Relaxed structures from a DFT study of HF adsorbed on bare GaN(10-10)

They can include metastable forms and reference structures, such as a clean host or a free molecule. Learned potentials proposed many of the starting structures, and made any amorphous part.

A slab (FGa48HN48), relaxed in r2SCAN+rVV10 with the first 48 atoms held:
98
Lattice="10.8451 0 0 -4.9375 9.0948 0 0 0 26" pbc="T T F"
N 8.517 0.959 5
N 0.464 2.475 5
N 3.256 3.991 5
N 6.048 5.507 5
N -2.005 7.022 5
N 0.787 8.538 5
Ga 1.319 0.9 5.248
Ga 4.111 2.416 5.248
Ga 6.903 3.932 5.249
Ga -1.15 5.448 5.248
Ga 1.642 6.963 5.248
Ga 4.434 8.479 5.248
Ga 6.825 0.746 5.797
Ga -1.228 2.262 5.797
Ga 1.564 3.777 5.797
Ga 4.356 5.293 5.797
Ga -3.697 6.809 5.797
Ga -0.904 8.325 5.797
N 3.105 0.939 5.881
N 5.897 2.455 5.882
N -2.155 3.97 5.882
N 0.637 5.486 5.881
N 3.429 7.002 5.881
N -4.624 8.518 5.881
N 7.118 0.207 7.729
N -0.935 1.723 7.729
N 1.857 3.238 7.729
N 4.649 4.754 7.729
N -3.404 6.27 7.729
N -0.612 7.786 7.729
Ga -0.011 0.02 7.779
Ga 2.781 1.536 7.779
Ga 5.574 3.052 7.779
Ga -2.48 4.567 7.779
Ga 0.313 6.083 7.779
Ga 3.105 7.599 7.779
N 1.699 0.199 8.649
Ga 8.215 1.515 8.622
N 4.491 1.715 8.649
Ga 0.163 3.03 8.622
N 7.283 3.232 8.65
Ga 2.955 4.546 8.622
N -0.769 4.747 8.649
Ga 5.747 6.062 8.622
N 2.023 6.262 8.649
Ga -2.306 7.577 8.622
N 4.815 7.778 8.649
Ga 0.486 9.093 8.622
Ga 1.394 0.762 10.494
N 8.518 0.954 10.481
Ga 4.191 2.27 10.505
N 0.464 2.475 10.481
Ga 6.975 3.792 10.509
N 3.26 3.986 10.481
Ga -1.073 5.306 10.508
N 6.051 5.512 10.481
Ga 1.72 6.827 10.508
N -2.003 7.019 10.473
Ga 4.513 8.333 10.505
N 0.781 8.538 10.481
Ga 9.591 2.302 11.341
Ga 1.545 3.821 11.341
Ga 6.803 0.775 11.351
N 3.083 0.953 11.398
N 5.88 2.478 11.402
N 8.67 3.998 11.395
Ga 4.344 5.327 11.352
N 0.625 5.518 11.395
Ga -3.692 6.834 11.374
N 3.419 7.03 11.402
Ga -0.928 8.335 11.374
N -4.624 8.545 11.398
N 7.131 0.18 13.249
N 9.926 1.691 13.239
N 1.875 3.208 13.239
N 4.664 4.729 13.249
N -3.389 6.265 13.237
N -0.616 7.771 13.237
Ga 2.834 1.524 13.268
Ga 5.588 3.019 13.34
Ga 8.366 4.551 13.334
Ga 0.326 6.073 13.333
Ga 3.124 7.569 13.34
Ga 5.877 9.064 13.268
Ga 0.077 3.187 13.842
Ga 5.34 0.126 13.885
Ga 8.135 1.66 13.875
Ga 2.876 4.693 13.875
Ga 5.685 6.201 13.885
N 1.705 0.189 14.094
N 4.485 1.709 14.132
N 7.282 3.231 14.124
N -0.771 4.749 14.089
N 2.023 6.264 14.124
N 4.823 7.78 14.133
Ga -2.303 7.572 14.155
H 1.581 0.416 15.081
F -2.136 7.254 15.885

A slab (FGa48HN48), relaxed in r2SCAN+rVV10 with the first 48 atoms held:
98
Lattice="10.8451 0 0 -4.9375 9.0948 0 0 0 26" pbc="T T F"
N 8.517 0.959 5
N 0.464 2.475 5
N 3.256 3.991 5
N 6.048 5.507 5
N -2.005 7.022 5
N 0.787 8.538 5
Ga 1.319 0.9 5.248
Ga 4.111 2.416 5.248
Ga 6.903 3.932 5.249
Ga -1.15 5.448 5.248
Ga 1.642 6.963 5.248
Ga 4.434 8.479 5.248
Ga 6.825 0.746 5.797
Ga -1.228 2.262 5.797
Ga 1.564 3.777 5.797
Ga 4.356 5.293 5.797
Ga -3.697 6.809 5.797
Ga -0.904 8.325 5.797
N 3.105 0.939 5.881
N 5.897 2.455 5.882
N -2.155 3.97 5.882
N 0.637 5.486 5.881
N 3.429 7.002 5.881
N -4.624 8.518 5.881
N 7.118 0.207 7.729
N -0.935 1.723 7.729
N 1.857 3.238 7.729
N 4.649 4.754 7.729
N -3.404 6.27 7.729
N -0.612 7.786 7.729
Ga -0.011 0.02 7.779
Ga 2.781 1.536 7.779
Ga 5.574 3.052 7.779
Ga -2.48 4.567 7.779
Ga 0.313 6.083 7.779
Ga 3.105 7.599 7.779
N 1.699 0.199 8.649
Ga 8.215 1.515 8.622
N 4.491 1.715 8.649
Ga 0.163 3.03 8.622
N 7.283 3.232 8.65
Ga 2.955 4.546 8.622
N -0.769 4.747 8.649
Ga 5.747 6.062 8.622
N 2.023 6.262 8.649
Ga -2.306 7.577 8.622
N 4.815 7.778 8.649
Ga 0.486 9.093 8.622
Ga 1.399 0.752 10.507
N 8.514 0.954 10.48
Ga 4.193 2.27 10.509
N 0.465 2.473 10.48
Ga 6.978 3.795 10.507
N 3.262 3.991 10.481
Ga -1.079 5.317 10.496
N 6.058 5.512 10.48
Ga 1.717 6.825 10.506
N -2.005 7.022 10.473
Ga 4.512 8.331 10.509
N 0.778 8.533 10.48
Ga 6.799 0.772 11.349
Ga 9.6 2.284 11.336
Ga 1.555 3.804 11.337
Ga 4.349 5.329 11.349
N 3.091 0.97 11.391
N 5.89 2.483 11.402
N -2.153 3.997 11.409
N 0.613 5.499 11.409
Ga -3.701 6.856 11.377
N 3.409 7.024 11.401
Ga -0.941 8.354 11.377
N 6.202 8.547 11.391
N 7.129 0.177 13.246
N 9.919 1.69 13.239
N 1.88 3.212 13.24
N 4.668 4.729 13.246
N -3.387 6.265 13.23
N -0.617 7.769 13.23
Ga 2.798 1.464 13.329
Ga 5.586 3.017 13.339
Ga 8.311 4.553 13.279
Ga 0.355 6.121 13.279
Ga 3.127 7.569 13.338
Ga -4.897 9.062 13.329
Ga 5.333 0.129 13.88
Ga 8.129 1.649 13.871
Ga 0.133 3.084 13.87
Ga 2.888 4.692 13.871
Ga 5.687 6.209 13.88
N 1.698 0.202 14.136
N 4.491 1.714 14.121
N 7.291 3.233 14.133
N -0.756 4.722 14.115
N 2.017 6.257 14.133
N 4.816 7.778 14.121
Ga -2.353 7.665 14.175
H -0.934 5.051 15.069
F -1.894 6.818 15.697

A slab (FGa48HN48), relaxed in r2SCAN+rVV10 with the first 48 atoms held:
98
Lattice="10.8451 0 0 -4.9375 9.0948 0 0 0 26" pbc="T T F"
N 8.517 0.959 5
N 0.464 2.475 5
N 3.256 3.991 5
N 6.048 5.507 5
N -2.005 7.022 5
N 0.787 8.538 5
Ga 1.319 0.9 5.248
Ga 4.111 2.416 5.248
Ga 6.903 3.932 5.249
Ga -1.15 5.448 5.248
Ga 1.642 6.963 5.248
Ga 4.434 8.479 5.248
Ga 6.825 0.746 5.797
Ga -1.228 2.262 5.797
Ga 1.564 3.777 5.797
Ga 4.356 5.293 5.797
Ga -3.697 6.809 5.797
Ga -0.904 8.325 5.797
N 3.105 0.939 5.881
N 5.897 2.455 5.882
N -2.155 3.97 5.882
N 0.637 5.486 5.881
N 3.429 7.002 5.881
N -4.624 8.518 5.881
N 7.118 0.207 7.729
N -0.935 1.723 7.729
N 1.857 3.238 7.729
N 4.649 4.754 7.729
N -3.404 6.27 7.729
N -0.612 7.786 7.729
Ga -0.011 0.02 7.779
Ga 2.781 1.536 7.779
Ga 5.574 3.052 7.779
Ga -2.48 4.567 7.779
Ga 0.313 6.083 7.779
Ga 3.105 7.599 7.779
N 1.699 0.199 8.649
Ga 8.215 1.515 8.622
N 4.491 1.715 8.649
Ga 0.163 3.03 8.622
N 7.283 3.232 8.65
Ga 2.955 4.546 8.622
N -0.769 4.747 8.649
Ga 5.747 6.062 8.622
N 2.023 6.262 8.649
Ga -2.306 7.577 8.622
N 4.815 7.778 8.649
Ga 0.486 9.093 8.622
Ga 1.39 0.77 10.495
N 8.526 0.964 10.48
Ga 4.185 2.278 10.506
N 0.464 2.475 10.473
Ga 6.98 3.784 10.51
N 3.247 3.986 10.48
Ga -1.069 5.299 10.507
N 6.045 5.502 10.481
Ga 1.725 6.817 10.509
N -2.003 7.02 10.479
Ga 4.509 8.342 10.506
N 0.794 8.538 10.48
Ga 6.818 0.782 11.349
Ga 4.33 5.319 11.349
Ga 7.131 6.832 11.336
Ga -0.914 8.351 11.336
N 3.082 0.952 11.408
Ga -1.232 2.308 11.377
N 5.877 2.476 11.401
Ga 1.528 3.806 11.377
N 8.671 4 11.391
N 0.622 5.518 11.391
N 3.422 7.031 11.401
N -4.622 8.545 11.408
N 7.137 0.181 13.246
N -0.918 1.718 13.23
N 1.852 3.222 13.23
N 4.66 4.725 13.246
N 7.45 6.237 13.239
N -0.589 7.76 13.239
Ga 10.78 0.005 13.278
Ga 2.823 1.573 13.278
Ga 5.596 3.022 13.338
Ga -2.428 4.514 13.329
Ga 0.329 6.011 13.329
Ga 3.117 7.564 13.338
Ga 5.357 0.145 13.871
Ga 8.156 1.661 13.879
Ga 2.864 4.676 13.879
Ga 5.66 6.197 13.871
Ga -2.335 7.631 13.87
N 1.713 0.174 14.114
N 4.486 1.71 14.133
N 7.285 3.231 14.121
N -0.771 4.75 14.135
N 2.022 6.261 14.121
N 4.823 7.78 14.132
Ga 0.115 3.118 14.174
H 1.534 0.504 15.068
F 0.573 2.273 15.699
